Relaxed structures: Fm-3m Fe3Si(110) on Fd-3m CoCr2O4(110)

2 cells of Fe3Si(110) on 1 of CoCr2O4(110), with [001] along [1-10]; the film is strained by +4.7% and +4.7% in the plane and −5.1% along its normal. The learned potential PET-MAD placed the film on the substrate, for up to three pairs of terminations. DFT then relaxed up to 6 Å on each side of the interface, with the rest of the substrate held and the rest of the film rigid, and the same atoms of each slab alone.

The strained slab of Fm-3m Fe3Si(110) alone (36 Fe and 12 Si atoms), relaxed in r2SCAN+rVV10:
48
Lattice="5.8707 0 0 0 8.3025 0 0 0 23.04" pbc="T T F"
Fe 1.413 2.71 6.625
Fe 4.448 2.71 6.627
Fe 1.413 6.861 6.625
Fe 4.448 6.861 6.627
Si 5.866 0.634 6.694
Si 5.866 4.785 6.694
Fe 2.928 0.634 6.769
Fe 2.928 4.786 6.769
Fe 1.453 0.634 8.618
Fe 4.406 0.634 8.617
Si 2.929 2.71 8.605
Fe 5.866 2.71 8.625
Fe 1.453 4.786 8.618
Fe 4.406 4.786 8.617
Si 2.929 6.861 8.605
Fe 5.866 6.861 8.625
Fe 2.93 0.634 10.534
Si 5.865 0.634 10.539
Fe 1.487 2.709 10.54
Fe 4.372 2.709 10.538
Fe 2.93 4.785 10.534
Si 5.865 4.785 10.539
Fe 1.487 6.861 10.54
Fe 4.372 6.861 10.538
Fe 1.462 0.633 12.46
Fe 4.397 0.633 12.46
Si 2.93 2.708 12.46
Fe 5.865 2.708 12.46
Fe 1.462 4.784 12.46
Fe 4.397 4.784 12.46
Si 2.93 6.859 12.46
Fe 5.865 6.859 12.46
Fe 2.93 0.633 14.341
Si 5.865 0.633 14.341
Fe 1.462 2.708 14.341
Fe 4.397 2.708 14.341
Fe 2.93 4.784 14.341
Si 5.865 4.784 14.341
Fe 1.462 6.859 14.341
Fe 4.397 6.859 14.341
Fe 1.462 0.633 16.222
Fe 4.397 0.633 16.222
Si 2.93 2.708 16.222
Fe 5.865 2.708 16.222
Fe 1.462 4.784 16.222
Fe 4.397 4.784 16.222
Si 2.93 6.859 16.222
Fe 5.865 6.859 16.222
